Relaxed point defects in ZnGeP2 (I-42d)

Each is one defect in a periodic cell, named by the atoms that it adds and removes. Nearby atoms may have rearranged, and its site needn't be the most stable one. Unless it was free, the lattice is the bulk crystal's, which may come from another functional.

One P vacancy (Ge12P23Zn12, charge -3), loosely relaxed in r2SCAN:
47
Lattice="2.7235 -8.1706 -5.3644 2.7235 8.1706 -5.3644 8.1706 -2.7235 5.3644" pbc="T T T"
Zn 5.534 2.253 -8.378
Zn 5.461 -2.681 -8.061
P 4.121 -4.088 -6.749
P 6.848 -1.346 -6.702
P 4.102 1.295 -6.694
Zn 2.737 -2.775 -5.373
Ge 5.457 -0.067 -5.365
Zn 2.741 2.72 -5.373
Ge 5.216 -5.685 -5.268
Zn 8.154 -2.749 -5.348
Zn 2.833 -7.683 -4.969
P 6.739 -4.154 -4.085
P 12.275 -4.021 -4.078
P 6.808 1.347 -4.057
P 4.128 4.095 -4.055
P 4.095 -1.391 -4.002
P 9.592 -1.379 -4.025
Ge 5.203 -7.898 -2.792
Zn 8.112 -5.469 -2.681
Ge 5.461 -2.808 -2.719
Ge 10.904 -2.767 -2.673
Zn 8.188 -0.009 -2.7
Ge 5.46 2.709 -2.714
Zn 2.734 0.001 -2.645
P 4.066 -4.213 -1.479
P 6.795 -1.412 -1.358
P 4.092 1.437 -1.363
P 9.548 1.411 -1.353
P 6.823 4.076 -1.369
P 9.581 -9.485 -1.339
P 6.835 -6.903 -1.32
P 9.52 -4.095 -1.338
P 1.336 -1.262 -1.179
Ge 2.765 -2.75 -0.062
Ge 8.231 -8.13 0.025
Zn 5.495 -5.463 -0.042
Ge 8.176 -2.721 -0.01
Zn 5.394 -0.018 -0.04
Ge 8.177 2.752 0.002
P 6.816 -4.056 1.335
P 3.965 -1.308 1.321
P 9.507 -1.349 1.342
P 6.797 1.364 1.299
P 9.593 -6.838 1.447
Ge 8.22 -5.357 2.735
Zn 5.427 -2.632 2.665
Ge 8.163 0.064 2.668

One P vacancy (Ge12P23Zn12, charge +1), loosely relaxed in r2SCAN:
47
Lattice="2.7235 -8.1706 -5.3644 2.7235 8.1706 -5.3644 8.1706 -2.7235 5.3644" pbc="T T T"
Zn 5.491 -2.784 -7.97
Zn 5.219 2.926 -7.878
P 6.829 -1.275 -6.767
P 4.085 1.314 -6.712
P 4.112 -4.183 -6.642
Zn 2.766 -2.714 -5.411
Zn 8.187 -2.725 -5.413
Ge 5.479 0.002 -5.369
Zn 2.734 2.727 -5.358
Ge 5.465 5.438 -5.344
Ge 5.39 -5.617 -5.208
P 6.766 -4.093 -4.063
P 12.237 -4.144 -3.95
P 4.116 -1.351 -4.046
P 9.547 -1.355 -4.049
P 6.792 1.368 -4.011
P 4.117 4.075 -4.012
Ge 5.425 -8.055 -2.806
Zn 8.189 -5.415 -2.705
Ge 5.47 -2.711 -2.721
Ge 10.885 -2.718 -2.703
Zn 2.768 0.023 -2.692
Zn 8.179 0.003 -2.69
Ge 5.445 2.714 -2.659
P 6.803 -6.797 -1.383
P 4.116 -4.061 -1.358
P 9.548 -4.058 -1.358
P 6.833 -1.394 -1.358
P 9.552 1.378 -1.351
P 9.542 -9.482 -1.347
P 1.408 -1.381 -1.347
P 4.089 1.369 -1.303
P 6.83 4.059 -1.345
Zn 10.688 5.237 -0.166
Ge 8.147 -8.17 -0.031
Zn 5.457 -5.457 0.001
Ge 8.192 -2.717 -0.012
Zn 5.474 -0.027 -0.027
Ge 8.178 2.696 -0.001
P 9.495 -6.766 1.275
P 6.825 -4.06 1.323
P 9.53 -1.365 1.342
P 4.064 -1.337 1.336
P 6.832 1.352 1.337
Ge 8.161 -5.419 2.677
Zn 5.451 -2.711 2.682
Ge 8.206 0.009 2.673

One P vacancy (Ge12P23Zn12, charge -1), loosely relaxed in r2SCAN:
47
Lattice="2.7235 -8.1706 -5.3644 2.7235 8.1706 -5.3644 8.1706 -2.7235 5.3644" pbc="T T T"
Zn 5.517 -2.697 -8.027
Zn 5.309 2.843 -7.871
P 4.117 -4.061 -6.769
P 6.879 -1.383 -6.654
P 4.115 1.274 -6.682
Zn 2.759 -2.719 -5.427
Ge 5.506 -0.072 -5.351
Ge 10.874 -0.007 -5.37
Zn 2.77 2.723 -5.351
Ge 5.145 -5.665 -5.306
Zn 8.14 -2.829 -5.318
P 6.682 -4.206 -4.072
P 12.282 -4.067 -4.018
P 4.11 -1.376 -4.023
P 9.552 -1.394 -4.024
P 6.814 1.354 -4.026
P 4.15 4.097 -4.028
Ge 5.181 -7.982 -2.767
Zn 8.122 -5.458 -2.698
Ge 5.483 -2.758 -2.726
Ge 10.9 -2.733 -2.694
Zn 2.795 0.043 -2.691
Zn 8.189 -0.006 -2.682
Ge 5.464 2.707 -2.674
P 9.558 -9.443 -1.371
P 6.809 -6.891 -1.371
P 9.52 -4.068 -1.366
P 9.584 1.381 -1.356
P 4.141 -4.067 -1.324
P 1.44 -1.376 -1.348
P 6.802 -1.385 -1.346
P 4.072 1.439 -1.323
P 6.846 4.063 -1.342
Zn 10.788 5.364 -0.176
Zn 5.518 -5.492 -0.007
Ge 2.789 -2.699 0.039
Ge 8.188 -2.704 -0.015
Zn 5.403 0.004 -0.025
Ge 8.211 2.725 -0.018
P 9.548 -6.815 1.308
P 6.843 -4.061 1.342
P 9.525 -1.346 1.343
P 6.826 1.385 1.293
P 4.013 -1.272 1.403
Ge 8.194 0.085 2.644
Ge 8.21 -5.424 2.67
Zn 5.434 -2.677 2.676

One P vacancy (Ge12P23Zn12, charge -2, atomic moments summing to 0.5 μB), loosely relaxed in r2SCAN:
47
Lattice="2.7235 -8.1706 -5.3644 2.7235 8.1706 -5.3644 8.1706 -2.7235 5.3644" pbc="T T T"
Zn 5.459 -2.705 -8.054
Zn 5.288 2.852 -7.883
P 4.103 -4.086 -6.763
P 6.838 -1.383 -6.699
P 4.094 1.272 -6.695
Zn 2.754 -2.732 -5.415
Ge 5.49 -0.074 -5.368
Zn 2.746 2.721 -5.357
Ge 5.173 -5.659 -5.29
Zn 8.158 -2.774 -5.348
Zn 2.975 -8.015 -5.186
P 6.725 -4.16 -4.089
P 12.29 -4.039 -4.068
P 4.101 -1.376 -4.019
P 9.573 -1.377 -4.042
P 6.81 1.35 -4.046
P 4.14 4.091 -4.04
Ge 5.042 -7.994 -2.912
Zn 8.098 -5.481 -2.698
Ge 5.488 -2.761 -2.737
Ge 10.895 -2.757 -2.719
Zn 2.764 0.012 -2.666
Zn 8.192 -0.007 -2.695
Ge 5.461 2.706 -2.687
P 6.759 -6.955 -1.44
P 9.514 -4.084 -1.371
P 9.569 1.394 -1.356
P 6.84 4.062 -1.354
P 9.641 -9.53 -1.289
P 4.156 -4.092 -1.34
P 6.802 -1.388 -1.348
P 1.41 -1.347 -1.273
P 4.071 1.433 -1.338
Ge 8.173 -8.172 -0.062
Zn 5.549 -5.522 -0.036
Ge 2.794 -2.714 0.017
Ge 8.188 -2.717 -0.016
Zn 5.387 -0.013 -0.022
Ge 8.196 2.731 -0.002
P 9.523 -6.79 1.324
P 6.836 -4.069 1.336
P 9.518 -1.354 1.348
P 6.811 1.358 1.302
P 3.985 -1.283 1.402
Ge 8.221 -5.396 2.701
Zn 5.462 -2.658 2.701
Ge 8.162 0.045 2.674

One P vacancy (Ge12P23Zn12, charge -4, atomic moments summing to 0.5 μB), relaxed in r2SCAN:
47
Lattice="2.7235 -8.1706 -5.3644 2.7235 8.1706 -5.3644 8.1706 -2.7235 5.3644" pbc="T T T"
Zn 5.451 -2.717 -8.04
P 4.139 1.319 -6.756
P 4.102 -4.099 -6.701
P 6.844 -1.331 -6.736
Zn 8.159 -2.736 -5.378
Ge 5.458 -0.055 -5.389
Zn 2.764 2.71 -5.396
Ge 5.106 -5.679 -5.093
Zn 2.93 -7.728 -4.943
P 6.749 -4.118 -4.088
P 12.281 -4.043 -4.073
P 6.821 1.349 -4.075
P 4.091 -1.366 -3.993
P 9.587 -1.377 -4.048
P 4.128 4.083 -4.044
Zn 2.903 -5.826 -3.095
Ge 5.143 -7.916 -2.947
Zn 8.099 -5.457 -2.682
Ge 5.464 -2.791 -2.712
Ge 10.91 -2.759 -2.694
Zn 8.189 -0.01 -2.71
Ge 5.444 2.67 -2.696
Zn 2.739 0.015 -2.595
P 4.064 -4.206 -1.486
P 6.786 -6.933 -1.398
P 9.545 1.405 -1.352
P 6.828 4.049 -1.371
P 9.614 -9.526 -1.318
P 9.519 -4.072 -1.339
P 6.788 -1.39 -1.345
P 4.038 1.481 -1.289
P 1.327 -1.238 -1.142
Zn 5.514 -5.472 -0.081
Ge 8.213 -8.13 -0.029
Zn 10.886 -5.482 0.011
Ge 2.78 -2.737 -0.036
Ge 8.172 -2.707 -0.003
Zn 5.361 -0.008 -0.023
Ge 8.173 2.733 0.018
P 6.827 -4.076 1.322
P 9.525 -1.349 1.345
P 6.795 1.352 1.319
P 9.543 -6.833 1.42
P 4 -1.345 1.366
Ge 8.237 -5.366 2.734
Zn 5.462 -2.669 2.678
Ge 8.171 0.049 2.69

One Zn vacancy (Ge12P24Zn11, charge -2), loosely relaxed in r2SCAN:
47
Lattice="2.7235 -8.1706 -5.3644 2.7235 8.1706 -5.3644 8.1706 -2.7235 5.3644" pbc="T T T"
Zn 5.409 -2.664 -8.122
P 4.095 -4.092 -6.737
P 6.808 -1.329 -6.729
P 4.072 1.326 -6.72
Zn 2.723 -2.742 -5.364
Zn 8.172 -2.713 -5.379
Ge 5.433 -0.007 -5.375
Zn 2.722 2.715 -5.359
Ge 5.403 -5.465 -5.346
P 4.033 -6.935 -4.176
P 12.31 -3.961 -4.155
P 6.782 -4.081 -4.035
P 4.085 -1.357 -4.005
P 9.554 -1.355 -4.028
P 6.777 1.357 -4.022
P 4.118 4.09 -4.032
Zn 2.773 -5.528 -2.755
Ge 5.422 -8.124 -2.74
Zn 8.168 -5.446 -2.685
Ge 10.915 -2.769 -2.735
Ge 5.444 -2.735 -2.687
Zn 8.177 0.002 -2.678
Ge 5.441 2.726 -2.678
Zn 2.658 -0.041 -2.608
P 4.093 -4.098 -1.361
P 6.811 -6.842 -1.345
P 9.531 -4.06 -1.339
P 6.807 -1.394 -1.332
P 4.074 1.389 -1.334
P 9.533 1.39 -1.339
P 6.82 4.052 -1.333
P 9.653 -9.575 -1.216
P 1.262 -1.336 -1.2
Ge 8.204 -8.203 -0.042
Zn 5.47 -5.45 0.009
Ge 2.722 -2.711 -0.04
Ge 8.175 -2.729 0.018
Zn 5.433 -0.004 0.015
Ge 8.209 2.752 0.039
P 9.513 -6.831 1.346
P 6.832 1.368 1.334
P 6.843 -4.094 1.37
P 4.076 -1.385 1.369
P 9.502 -1.357 1.368
Ge 8.232 -5.437 2.721
Ge 8.118 -0.016 2.719
Zn 5.511 -2.684 2.754

One Ge vacancy (Ge11P24Zn12, charge -4), relaxed in r2SCAN:
47
Lattice="2.7235 -8.1706 -5.3644 2.7235 8.1706 -5.3644 8.1706 -2.7235 5.3644" pbc="T T T"
Zn 5.453 -0.011 -10.687
Zn 5.561 -2.633 -7.985
Ge 8.151 -0.132 -8.004
Zn 5.345 2.627 -7.953
P 4.112 -4.087 -6.702
P 6.712 -1.161 -6.607
P 4.145 1.192 -6.571
Zn 8.054 -2.649 -5.453
Ge 5.451 -5.48 -5.367
Ge 10.851 -0.002 -5.357
Zn 2.798 2.692 -5.448
Ge 5.462 5.407 -5.375
Zn 2.784 -2.659 -5.278
Zn 8.103 2.614 -5.252
P 9.481 -1.356 -4.053
P 4.274 -1.293 -4.146
P 6.601 1.251 -4.138
P 4.13 -6.831 -3.981
P 6.755 -4.078 -4.023
P 12.202 -4.052 -3.967
P 4.115 4.085 -4.005
Zn 2.82 -0.088 -2.785
Zn 8.089 0.108 -2.777
Zn 8.159 -5.43 -2.684
Ge 5.319 -2.716 -2.727
Ge 5.561 2.694 -2.746
Ge 10.91 2.705 -2.669
Ge 10.906 -2.57 -2.63
P 6.797 -6.839 -1.359
P 9.549 -4.051 -1.359
P 6.815 -1.414 -1.402
P 4.102 1.399 -1.387
P 9.535 -9.506 -1.334
P 4.084 -4.141 -1.314
P 1.382 -1.371 -1.34
P 9.517 1.39 -1.327
P 6.789 4.111 -1.306
Zn 5.487 0.005 -0.066
Ge 8.165 -2.727 -0.027
Ge 8.184 2.778 -0.003
P 9.516 -6.819 1.329
P 6.846 -4.113 1.339
P 4.113 -1.363 1.279
P 9.526 -1.363 1.323
P 6.852 1.369 1.337
Zn 5.449 -2.733 2.671
Ge 8.207 -0.005 2.684

One Ge vacancy (Ge11P24Zn12, charge -3, atomic moments summing to 0.6 μB), relaxed in r2SCAN:
47
Lattice="2.7235 -8.1706 -5.3644 2.7235 8.1706 -5.3644 8.1706 -2.7235 5.3644" pbc="T T T"
Zn 5.46 0.003 -10.707
Zn 5.501 -2.67 -8.022
Ge 8.139 -0.082 -8.026
Zn 5.394 2.671 -8.005
P 4.097 -4.088 -6.701
P 6.669 -1.184 -6.664
P 4.195 1.209 -6.65
Ge 5.467 -5.46 -5.384
Zn 8.047 -2.629 -5.392
Ge 10.859 -0.001 -5.366
Zn 2.813 2.659 -5.384
Ge 5.453 5.409 -5.378
Zn 2.785 -2.662 -5.267
Zn 8.111 2.629 -5.241
P 4.275 -1.293 -4.146
P 6.614 1.27 -4.125
P 4.134 -6.805 -4.013
P 6.755 -4.073 -4.009
P 12.212 -4.07 -4.008
P 9.501 -1.339 -4.027
P 4.126 4.076 -3.997
Zn 2.828 -0.097 -2.772
Zn 8.079 0.099 -2.752
Zn 8.164 -5.434 -2.68
Ge 5.319 -2.708 -2.719
Ge 10.916 -2.635 -2.658
Ge 5.565 2.698 -2.725
Ge 10.906 2.706 -2.663
P 6.789 -6.83 -1.351
P 9.552 -4.061 -1.35
P 6.805 -1.418 -1.383
P 4.107 1.399 -1.383
P 9.536 -9.506 -1.343
P 4.094 -4.131 -1.308
P 1.38 -1.372 -1.34
P 9.531 1.362 -1.324
P 6.781 4.129 -1.298
Ge 8.169 -2.728 -0.022
Zn 5.464 -0.004 -0.048
Ge 8.168 2.754 -0.006
P 9.504 -6.812 1.327
P 6.845 -4.107 1.344
P 4.084 -1.366 1.302
P 9.529 -1.383 1.339
P 6.842 1.359 1.338
Zn 5.446 -2.728 2.673
Ge 8.206 -0.003 2.681

One interstitial P atom (Ge12P25Zn12, charge +1), loosely relaxed in r2SCAN:
49
Lattice="2.7235 -8.1706 -5.3644 2.7235 8.1706 -5.3644 8.1706 -2.7235 5.3644" pbc="T T T"
Zn 6.371 -2.667 -8.105
P 4.071 1.383 -6.682
P 3.666 -4.197 -6.603
P 7.017 -1.173 -6.625
Ge 5.411 -5.408 -5.45
Zn 8.233 -2.749 -5.366
Ge 5.425 0.018 -5.389
Ge 10.882 -0.04 -5.357
Zn 2.761 8.021 -5.278
P 4.402 3.983 -4.247
P 4.111 -6.807 -4.064
P 6.793 -4.079 -4.114
P 4.094 -1.353 -4.066
P 6.857 1.288 -4.068
P 9.543 -1.378 -4
P 12.046 -4.162 -3.939
Ge 5.489 -2.713 -2.779
Ge 5.52 2.633 -2.768
Ge 5.549 -8.081 -2.74
Zn 2.734 -5.459 -2.701
Zn 8.175 -5.405 -2.735
Zn 2.665 -0.021 -2.723
Zn 8.18 -0.032 -2.67
Ge 10.845 2.704 -2.678
Zn 8.1 5.384 -2.723
Ge 10.839 -2.671 -2.592
P 4.197 -4.089 -1.463
P 4.019 1.415 -1.451
P 6.9 -6.804 -1.363
P 1.375 -1.438 -1.354
P 6.763 -1.364 -1.369
P 6.739 4.025 -1.412
P 9.446 -4.017 -1.335
P 9.489 1.389 -1.329
P 9.417 -9.723 -1.239
Ge 2.901 -2.726 -0.154
Zn 5.366 0.036 -0.091
Ge 8.029 2.682 -0.054
Zn 5.477 -5.477 -0.042
Ge 8.089 -2.698 0.002
Zn 10.713 -5.343 0.105
Zn 10.826 0.054 0.056
P 6.795 -4.103 1.333
P 4.105 -1.35 1.296
P 6.722 1.315 1.322
P 9.463 -6.838 1.382
P 9.441 -1.365 1.352
P 9.762 2.014 2.226
Ge 7.928 -0.194 2.703

One interstitial P atom (Ge12P25Zn12, charge +3), loosely relaxed in r2SCAN:
49
Lattice="2.7235 -8.1706 -5.3644 2.7235 8.1706 -5.3644 8.1706 -2.7235 5.3644" pbc="T T T"
Zn 5.469 -2.462 -7.839
P 4.228 1.227 -6.806
P 4.046 -4.155 -6.726
P 6.93 -1.269 -6.621
Ge 5.454 -5.457 -5.353
Ge 10.852 0.016 -5.352
Zn 8.19 -2.737 -5.284
Ge 5.509 -0.004 -5.3
P 12.195 -4.084 -4.065
P 4.14 4.061 -4.056
P 4.09 -6.8 -4.043
P 6.757 -4.074 -4.014
P 4.105 -1.351 -4.041
P 9.556 -1.351 -3.983
P 6.822 1.401 -3.974
Ge 5.467 -8.114 -2.702
Zn 2.755 -5.406 -2.731
Zn 8.132 -5.427 -2.683
Ge 5.419 -2.717 -2.686
Ge 10.868 -2.744 -2.676
Zn 2.753 0.011 -2.709
Zn 8.135 5.43 -2.712
Zn 8.171 -0.032 -2.625
Ge 5.44 2.646 -2.598
P 9.516 -4.071 -1.351
P 1.33 -1.331 -1.397
P 6.75 4.104 -1.355
P 9.432 -9.561 -1.299
P 6.8 -6.8 -1.332
P 4.059 -4.058 -1.342
P 6.773 -1.387 -1.337
P 4.056 1.35 -1.313
P 9.559 1.421 -1.304
Zn 10.998 -0.281 -0.218
Ge 2.716 -2.628 -0.103
Zn 5.433 -5.417 -0.008
Zn 10.879 -5.404 -0.002
Ge 8.137 -2.737 -0.049
Zn 5.418 -0.045 0.009
Ge 8.059 2.745 -0.027
P 9.523 -6.818 1.314
P 6.818 -4.072 1.339
P 10.099 1.299 1.332
P 6.756 1.359 1.341
P 4.02 -1.377 1.354
P 9.459 -1.361 1.371
Ge 8.203 -5.429 2.625
Ge 8.018 -0.049 2.728
Zn 8.172 -2.708 5.352

One interstitial P atom (Ge12P25Zn12, charge -1), loosely relaxed in r2SCAN:
49
Lattice="2.7235 -8.1706 -5.3644 2.7235 8.1706 -5.3644 8.1706 -2.7235 5.3644" pbc="T T T"
Zn 5.487 -2.656 -8.2
Ge 8.336 -0.221 -7.735
Zn 5.231 2.746 -7.742
P 4.066 -3.966 -6.933
P 6.799 -1.516 -6.614
P 3.964 1.224 -6.605
Ge 5.402 -5.332 -5.632
Ge 5.457 -0.073 -5.37
Zn 8.175 -2.852 -5.279
Ge 11.05 -0.083 -5.247
P 3.705 -6.363 -4.541
P 12.237 -4.029 -4.101
P 6.812 1.327 -4.086
P 4.137 4.107 -4.101
P 6.745 -4.206 -4.032
P 4.099 -1.411 -4.032
P 9.575 -1.418 -4.003
Ge 5.48 2.721 -2.781
P 4.669 -6.414 -2.69
Zn 8.139 -5.557 -2.69
Ge 5.425 -2.798 -2.709
Ge 10.854 -2.805 -2.67
Zn 2.717 -0.01 -2.732
Zn 8.17 -0.028 -2.708
P 9.483 -9.517 -1.451
P 4.089 1.419 -1.461
P 1.343 -1.364 -1.376
P 6.773 -1.401 -1.378
P 9.538 1.386 -1.386
P 6.806 4.059 -1.392
P 9.477 -4.141 -1.344
P 4.072 -4.043 -1.268
P 7.007 -6.966 -1.176
Zn 5.506 -5.52 -0.052
Zn 5.411 0.039 -0.068
Ge 8.188 2.738 -0.06
Zn 10.907 -5.498 -0.03
Ge 8.142 -2.731 -0.041
Ge 2.735 -2.628 -0.023
Zn 10.843 0.015 0.016
P 6.799 -4.08 1.307
P 9.473 -1.368 1.319
P 4.048 -1.296 1.328
P 6.817 1.376 1.255
P 9.595 -6.825 1.439
Ge 8.159 -5.43 2.62
Zn 5.393 -2.715 2.595
Ge 8.129 0.018 2.613
Zn 8.112 -2.725 5.218

One interstitial P atom (Ge12P25Zn12, charge -3), loosely relaxed in r2SCAN:
49
Lattice="2.7235 -8.1706 -5.3644 2.7235 8.1706 -5.3644 8.1706 -2.7235 5.3644" pbc="T T T"
Zn 5.441 -2.698 -8.159
P 4.145 -4.065 -6.762
P 4.064 1.315 -6.764
P 6.796 -1.368 -6.749
Ge 5.418 -5.436 -5.373
Zn 8.158 -2.795 -5.381
Ge 10.86 -0.059 -5.44
Ge 5.426 -0.019 -5.394
Zn 7.975 2.673 -5.364
P 4.073 -6.864 -4.092
P 12.176 -4.12 -4.134
P 4.123 -1.394 -4.088
P 6.642 -3.985 -4.008
P 9.506 -1.37 -4.035
P 6.742 1.303 -3.964
P 4.141 4.071 -4.049
P 9.106 -6.447 -3.728
Zn 2.712 -5.452 -2.763
Ge 10.874 -2.76 -2.771
Ge 5.431 -8.215 -2.742
Zn 3.006 -0.023 -2.662
Ge 5.464 2.74 -2.653
Ge 10.565 -7.74 -2.603
Ge 5.572 -2.486 -2.56
Zn 8.357 0.129 -2.649
Zn 7.755 -5.226 -2.426
P 9.755 1.676 -1.589
P 9.564 -9.493 -1.457
P 4.086 -4.059 -1.438
P 9.51 -4.065 -1.403
P 1.489 -1.389 -1.422
P 6.634 -6.886 -1.259
P 4.16 1.404 -1.268
P 6.86 4.03 -1.322
P 7.472 -0.806 -0.67
Zn 11.044 0.249 -0.307
Zn 10.96 -5.405 -0.133
Ge 2.75 -2.783 -0.058
Ge 8.081 2.461 0.04
Ge 8.249 -2.861 0.082
Zn 5.48 0.12 0.219
P 8.995 -0.1 0.802
P 9.613 -6.843 1.109
P 6.777 -4.205 1.202
P 4.089 -1.407 1.313
P 9.202 -1.975 1.933
Ge 8.376 -5.394 2.421
Zn 5.494 -2.811 2.629
Zn 8.166 -2.793 5.234

One interstitial P atom (Ge12P25Zn12, charge +2, atomic moments summing to 0.6 μB), loosely relaxed in r2SCAN:
49
Lattice="2.7235 -8.1706 -5.3644 2.7235 8.1706 -5.3644 8.1706 -2.7235 5.3644" pbc="T T T"
Zn 5.186 -2.05 -7.794
P 4.112 -4.242 -6.772
P 4.146 1.297 -6.781
P 6.902 -1.261 -6.603
Ge 5.518 -5.506 -5.341
Zn 8.201 -2.763 -5.318
Ge 5.464 0.041 -5.311
P 12.089 -3.901 -4.098
P 4.245 3.86 -4.093
P 4.097 -6.798 -4.042
P 6.778 -4.081 -4.015
P 4.107 -1.358 -4.044
P 9.484 -1.279 -4.031
P 6.816 1.381 -3.999
P 2.202 4.046 -3.526
Ge 5.459 -8.129 -2.7
Zn 8.166 -5.45 -2.709
Zn 2.734 -5.413 -2.725
Ge 5.423 -2.728 -2.687
Ge 10.788 -2.626 -2.702
Zn 2.706 -0.022 -2.708
Zn 8.128 0.004 -2.652
Zn 8.127 5.387 -2.699
Ge 5.51 2.62 -2.576
P 6.804 -6.794 -1.358
P 9.519 -4.06 -1.389
P 1.316 -1.377 -1.368
P 9.557 1.374 -1.385
P 9.439 -9.56 -1.334
P 4.048 -4.055 -1.339
P 6.787 -1.408 -1.343
P 4.081 1.303 -1.336
P 6.812 4.035 -1.3
Zn 10.861 -0.172 -0.19
Zn 10.91 -5.381 -0.055
Ge 8.137 -8.145 -0.02
Zn 5.424 -5.437 -0.024
Ge 8.122 -2.782 -0.034
Ge 2.705 -2.656 -0.036
Zn 5.439 -0.06 0.012
Ge 8.191 2.679 0
P 9.546 -6.805 1.269
P 6.797 -4.11 1.325
P 9.463 -1.433 1.312
P 6.802 1.351 1.321
P 4.037 -1.381 1.369
Ge 8.181 -5.457 2.614
Ge 8.026 -0.116 2.637
Zn 8.178 -2.68 5.326

One interstitial P atom (Ge12P25Zn12, charge -2, atomic moments summing to 0.4 μB), loosely relaxed in r2SCAN:
49
Lattice="2.7235 -8.1706 -5.3644 2.7235 8.1706 -5.3644 8.1706 -2.7235 5.3644" pbc="T T T"
Zn 5.455 -2.674 -8.125
P 4.137 -4.027 -6.738
P 6.809 -1.333 -6.743
P 4.069 1.329 -6.734
Zn 2.879 2.943 -5.576
Ge 5.428 -5.418 -5.381
Zn 8.157 -2.755 -5.381
Zn 2.764 -2.703 -5.428
Ge 5.415 -0.027 -5.379
Zn 7.982 2.626 -5.397
P 4.073 -6.806 -4.08
P 12.224 -4.051 -4.101
P 4.124 -1.405 -4.062
P 6.658 -3.971 -4.033
P 9.521 -1.347 -4.048
P 6.738 1.293 -3.973
P 4.149 4.091 -4.018
P 9.222 -6.464 -3.884
Ge 5.425 -8.177 -2.749
Zn 2.702 -5.425 -2.732
Ge 10.873 -2.722 -2.746
Zn 8.293 0.078 -2.654
Ge 5.47 2.735 -2.659
Zn 7.849 -5.255 -2.568
Ge 5.58 -2.507 -2.551
Zn 2.977 -0.047 -2.647
P 9.591 -9.452 -1.472
P 9.673 1.595 -1.504
P 4.086 -4.055 -1.412
P 9.542 -4.119 -1.436
P 1.45 -1.405 -1.376
P 6.848 4.092 -1.36
P 6.696 -6.853 -1.322
P 4.145 1.404 -1.289
P 7.447 -0.931 -0.701
Ge 8.152 -8.194 -0.08
Ge 8.215 -2.988 0.044
Ge 2.753 -2.776 -0.036
Ge 8.131 2.664 0.002
Zn 5.486 0.091 0.145
P 9.019 -0.296 0.812
P 9.552 -6.814 1.197
P 6.699 -4.232 1.22
P 4.074 -1.365 1.304
P 9.131 -2.124 1.931
Ge 8.269 -5.38 2.504
Zn 5.493 -2.737 2.604
Ge 7.93 0.439 2.71
Zn 8.19 -2.724 5.249

One interstitial Zn atom (Ge12P24Zn13, charge +2), relaxed in r2SCAN:
49
Lattice="2.7235 -8.1706 -5.3644 2.7235 8.1706 -5.3644 8.1706 -2.7235 5.3644" pbc="T T T"
Zn 5.476 -2.691 -8.017
P 4.15 -4.095 -6.674
P 6.814 -1.302 -6.685
P 4.09 1.374 -6.682
Zn 2.759 -2.736 -5.366
Ge 5.456 0.03 -5.356
Zn 8.181 2.706 -5.367
Zn 2.759 -8.141 -5.332
Ge 5.479 -5.453 -5.345
Zn 8.161 -2.665 -5.344
Zn 2.803 2.782 -5.331
P 4.133 -6.79 -4.007
P 6.813 -4.072 -4.033
P 12.286 -4.014 -3.956
P 4.11 -1.349 -4.045
P 9.565 -1.339 -4
P 6.783 1.39 -4.005
P 4.134 4.143 -3.991
Ge 5.453 -8.159 -2.673
Zn 2.745 -5.445 -2.669
Zn 8.114 -5.425 -2.65
Ge 5.398 -2.768 -2.749
Ge 10.904 -2.682 -2.653
Zn 8.175 0.026 -2.736
Ge 5.475 2.769 -2.671
Zn 2.815 -0.023 -2.638
P 9.578 -4.104 -1.36
P 9.527 -9.518 -1.292
P 6.819 -6.839 -1.327
P 4.098 -4.063 -1.326
P 6.796 -1.48 -1.344
P 1.38 -1.349 -1.326
P 4.123 1.413 -1.344
P 9.574 1.509 -1.324
P 6.801 4.134 -1.32
Zn 8.197 0.004 -0.096
Ge 8.178 -8.155 0.022
Ge 8.158 -2.867 -0.003
Ge 2.755 -2.697 -0.001
Zn 5.398 -0.018 0.013
Ge 8.218 2.901 0.023
P 9.556 -6.814 1.337
P 6.809 -4.124 1.373
P 4.078 -1.361 1.38
P 9.472 -1.383 1.372
P 6.9 1.395 1.357
Ge 8.269 -5.409 2.63
Zn 5.473 -2.708 2.697
Ge 8.186 0.008 2.821

One interstitial Ge atom (Ge13P24Zn12, charge +2), loosely relaxed in r2SCAN:
49
Lattice="2.7235 -8.1706 -5.3644 2.7235 8.1706 -5.3644 8.1706 -2.7235 5.3644" pbc="T T T"
Zn 5.519 -2.554 -7.861
P 4.209 1.222 -6.828
P 4.025 -4.153 -6.675
P 6.914 -1.285 -6.629
Zn 2.874 2.5 -5.574
Ge 5.455 -5.468 -5.365
Zn 2.729 8.145 -5.371
Zn 8.176 -2.747 -5.306
Ge 5.484 -0.013 -5.331
Ge 10.843 -0.009 -5.347
P 4.099 -6.822 -4.055
P 12.189 -4.097 -4.058
P 4.133 4.06 -4.074
P 6.766 -4.092 -4.02
P 4.098 -1.359 -4.04
P 9.531 -1.371 -3.99
P 6.803 1.377 -4.011
Ge 5.464 -8.148 -2.714
Zn 2.754 -5.426 -2.749
Zn 8.14 -5.442 -2.683
Ge 10.859 -2.757 -2.691
Ge 5.422 -2.731 -2.699
Zn 2.73 -0.009 -2.699
Zn 8.136 -0.034 -2.664
Ge 5.418 2.674 -2.686
P 4.066 -4.072 -1.362
P 1.336 -1.378 -1.385
P 4.063 1.367 -1.352
P 9.515 1.4 -1.375
P 6.716 4.117 -1.414
P 9.418 -9.604 -1.283
P 6.803 -6.833 -1.347
P 9.51 -4.078 -1.348
P 6.771 -1.397 -1.348
Ge 2.718 -2.688 -0.074
Ge 8.034 2.783 -0.094
Zn 5.433 -5.445 -0.028
Zn 10.865 -5.42 0.011
Ge 8.13 -2.743 -0.043
Zn 5.423 -0.019 -0.022
P 9.503 -6.824 1.315
P 6.807 -4.091 1.318
P 4.037 -1.366 1.314
P 9.463 -1.393 1.349
Ge 9.808 1.307 1.308
P 6.766 1.359 1.329
Ge 8.175 -5.445 2.624
Zn 5.408 -2.739 2.615
Ge 8.01 -0.096 2.76
